Relaxed surfaces of GaV2O4 (Fd-3m)

Miller indices refer to the conventional cell with roughly a = 8.4 Å. A slab's termination, or an adsorbate's site, needn't be the most stable one. Unless it was free, the lattice is the bulk crystal's, which may come from another functional.

A (100) slab with V2O4 beyond the crystal's formula (4 Ga, 20 O and 10 V atoms), relaxed in r2SCAN:
34
Lattice="5.9322 0 0 0.1319 5.9307 0 0 0 22.9028" pbc="T T F"
O 0.148 0.009 7.342
O 2.954 5.922 7.341
O 0.27 2.972 7.436
O 2.831 2.959 7.435
V 1.509 1.496 7.454
V 1.594 4.436 7.454
Ga 4.451 0.001 8.226
O 4.484 1.519 9.371
O 1.508 1.555 9.436
V 3.069 2.94 9.372
V 5.962 2.993 9.371
O 1.591 4.377 9.436
O 4.547 4.413 9.37
Ga 1.483 0.001 10.454
O 5.95 2.948 11.415
O 3.08 2.983 11.416
O 3.014 0.018 11.488
V 4.482 1.483 11.451
V 4.548 4.448 11.451
O 6.016 5.913 11.487
Ga 1.549 2.965 12.449
V 5.896 0.025 13.531
O 1.524 1.41 13.466
O 4.48 1.446 13.532
O 1.573 4.519 13.467
O 4.549 4.483 13.532
V 3.134 5.903 13.531
Ga 4.513 2.964 14.677
V 1.523 1.469 15.449
V 1.57 4.46 15.449
O 0.201 0.006 15.468
O 2.894 5.924 15.467
O 0.21 2.974 15.561
O 2.884 2.957 15.561

A (100) slab (10 Ga, 40 O and 20 V atoms, net moment 0.6 μB), relaxed in r2SCAN:
70
Lattice="5.9322 0 0 -0.2638 11.8614 0 0 0 24.9305" pbc="T T F"
Ga -0.026 1.482 7
O 1.555 1.477 8.328
O 4.32 1.497 8.317
O 4.195 4.47 8.343
O 1.48 4.48 8.355
V 2.827 5.946 8.446
O 1.53 7.431 8.443
O 4.123 10.343 8.368
O 1.416 10.356 8.356
V 2.865 3.01 8.482
O 4.083 7.42 8.488
V 2.793 8.894 8.506
V 2.735 11.83 8.502
Ga 5.809 4.471 9.263
Ga -0.197 10.362 9.258
V 1.421 1.493 10.343
V 4.422 1.466 10.316
O 5.927 0.02 10.406
O 2.914 2.904 10.431
O 5.841 2.936 10.395
O -0.122 5.985 10.4
O 2.865 6.013 10.437
V 1.311 7.402 10.372
V 4.347 7.46 10.428
O -0.153 8.869 10.406
O 2.942 0.057 10.463
O 2.777 8.841 10.486
Ga 2.891 4.465 11.448
Ga 2.715 10.384 11.519
O 1.388 1.477 12.417
O 4.49 1.49 12.385
O 1.261 7.423 12.426
V 0 0 12.465
V -0.041 2.995 12.471
O 4.407 4.438 12.504
O 1.348 4.482 12.461
V -0.132 5.931 12.465
O 4.321 7.38 12.469
V 5.71 8.866 12.459
O 1.178 10.371 12.546
O 4.281 10.384 12.514
Ga 2.953 1.477 13.411
Ga 2.777 7.397 13.483
O 2.892 3.02 14.444
O 5.821 2.992 14.525
V 1.322 4.401 14.503
O 2.804 5.849 14.493
O 5.79 5.876 14.531
O -0.173 8.926 14.535
O 2.754 8.957 14.499
O -0.258 11.841 14.524
O 2.727 11.805 14.468
V 4.357 4.46 14.558
V 1.246 10.396 14.614
V 4.248 10.369 14.588
Ga 5.866 1.499 15.673
Ga -0.14 7.391 15.667
V 2.933 0.031 16.429
V 2.876 2.968 16.424
O 1.586 4.441 16.443
V 2.803 8.852 16.449
O 4.138 4.43 16.487
V 2.842 5.916 16.485
O 1.546 1.518 16.563
O 4.252 1.505 16.575
O 1.473 7.392 16.587
O 4.189 7.381 16.576
O 1.348 10.365 16.614
O 4.114 10.385 16.603
Ga 5.694 10.38 17.931

A (100) slab with Ga beyond the crystal's formula (6 Ga, 20 O and 10 V atoms, net moment 1 μB), relaxed in r2SCAN:
36
Lattice="5.9322 0 0 0.1319 5.9307 0 0 0 24.9305" pbc="T T F"
Ga 4.609 5.906 7.036
O 1.503 1.574 8.323
O 4.544 1.608 8.322
O 1.572 4.334 8.328
V 0.153 2.965 8.433
O 4.593 4.346 8.385
V 3.018 2.954 8.476
Ga 1.599 5.926 9.286
V 4.472 1.491 10.343
O 2.991 0.016 10.39
O 5.888 0.009 10.406
O 3.075 2.992 10.444
O 5.934 2.983 10.413
V 4.528 4.488 10.385
Ga 1.53 2.974 11.479
O 4.484 1.432 12.41
O 4.565 4.496 12.433
V 0 0 12.465
V 2.966 0 12.465
O 1.499 1.435 12.497
O 1.58 4.499 12.52
Ga 4.534 2.956 13.452
V 1.536 1.443 14.545
O 0.13 2.947 14.517
O 2.989 2.939 14.486
O 0.176 5.922 14.524
O 3.073 5.915 14.541
V 1.592 4.44 14.587
Ga 4.465 0.005 15.645
O 1.471 1.585 16.545
V 3.046 2.977 16.454
V 5.911 2.965 16.497
O 4.492 1.596 16.602
O 1.52 4.323 16.609
O 4.561 4.356 16.607
Ga 1.455 0.025 17.894

A (100) slab with V4O10 beyond the crystal's formula (8 Ga, 42 O and 20 V atoms, net moment 0.9 μB), relaxed in r2SCAN:
70
Lattice="5.9322 0 0 -0.2638 11.8614 0 0 0 26.9582" pbc="T T F"
O -0.188 8.958 7.408
V -0.169 8.887 8.978
O 1.314 1.467 9.4
O 4.565 1.46 9.396
O 1.163 7.409 9.426
O 4.453 7.404 9.441
V -0.038 2.984 9.464
O 1.182 4.464 9.506
O 4.572 4.45 9.456
V 5.784 5.961 9.537
O 4.448 10.313 9.549
O 1.038 10.358 9.508
V 5.656 11.837 9.475
Ga 2.807 7.45 10.248
Ga 2.943 1.475 10.277
O 2.922 3.009 11.414
V 1.45 4.496 11.425
V 4.344 4.453 11.379
O 2.866 5.912 11.387
O 2.735 8.929 11.444
V 1.255 10.369 11.372
V 4.199 10.355 11.398
O 2.723 11.779 11.431
O -0.037 3.057 11.456
O -0.121 5.88 11.505
O -0.258 11.802 11.458
O 5.71 9.047 11.562
Ga -0.016 1.5 12.462
Ga 5.749 7.467 12.484
O 4.29 4.442 13.438
V 2.819 5.911 13.433
O 1.331 10.388 13.44
V 2.981 0.02 13.525
O 1.51 1.489 13.521
O 4.371 1.518 13.488
V 2.9 2.965 13.479
O 1.429 4.412 13.47
O 1.385 7.423 13.508
O 4.205 7.404 13.518
V 2.768 8.896 13.479
O 4.151 10.369 13.45
Ga 5.816 4.431 14.496
Ga -0.213 10.325 14.474
O -0.174 8.745 15.396
O 5.921 0.051 15.454
V 4.35 1.435 15.533
O 2.879 2.921 15.544
O 5.838 2.873 15.502
O 2.813 6.013 15.528
O 5.794 5.99 15.5
O 2.802 8.863 15.514
O 2.934 0.018 15.571
V 1.456 1.478 15.579
V 1.337 7.437 15.56
V 4.281 7.423 15.586
Ga 2.857 4.456 16.681
Ga 2.729 10.342 16.71
O 4.499 7.434 17.45
O 1.089 7.479 17.409
V -0.248 11.832 17.421
O 1.229 1.48 17.502
O 4.618 1.467 17.452
V 5.839 2.947 17.494
V -0.12 5.956 17.483
O 1.083 10.388 17.518
O 4.373 10.383 17.532
O 1.235 4.47 17.563
O 4.486 4.463 17.558
V 5.706 8.905 17.98
O 5.725 8.834 19.55
